Relaxed surfaces of Sc7Pt2S2 (C2/m)

Miller indices refer to the conventional cell with roughly a = 17.4 Å, b = 3.6 Å, c = 8.5 Å, beta = 124.4°. A slab's termination, or an adsorbate's site, needn't be the most stable one. Unless it was free, the lattice is the bulk crystal's, which may come from another functional.

A (20-1) slab (4 Pt, 4 S and 14 Sc atoms), relaxed in r2SCAN:
22
Lattice="3.5216 0 0 -1.7608 8.0999 0 0 0 29.1069" pbc="T T F"
S 1.761 0.687 7.434
Sc 0 6.239 7.973
Sc 1.761 3.181 8.094
Sc 0 0.686 9.363
Pt 1.761 5.944 9.869
Sc 0 3.924 10.66
Pt 1.761 1.844 11.064
Sc 0 7.027 11.69
Sc 0 1.593 13.009
Sc 1.761 4.589 13.537
S 1.761 7.209 13.639
S 0 4.717 15.46
Sc 0 7.337 15.562
Sc 0 2.234 16.091
Sc 1.761 4.9 17.408
Pt 1.761 1.984 18.036
Sc 1.761 8.003 18.439
Pt 0 5.984 19.229
Sc 0 3.144 19.736
Sc 1.761 0.649 21.006
Sc 1.761 5.692 21.126
S 1.761 3.143 21.664
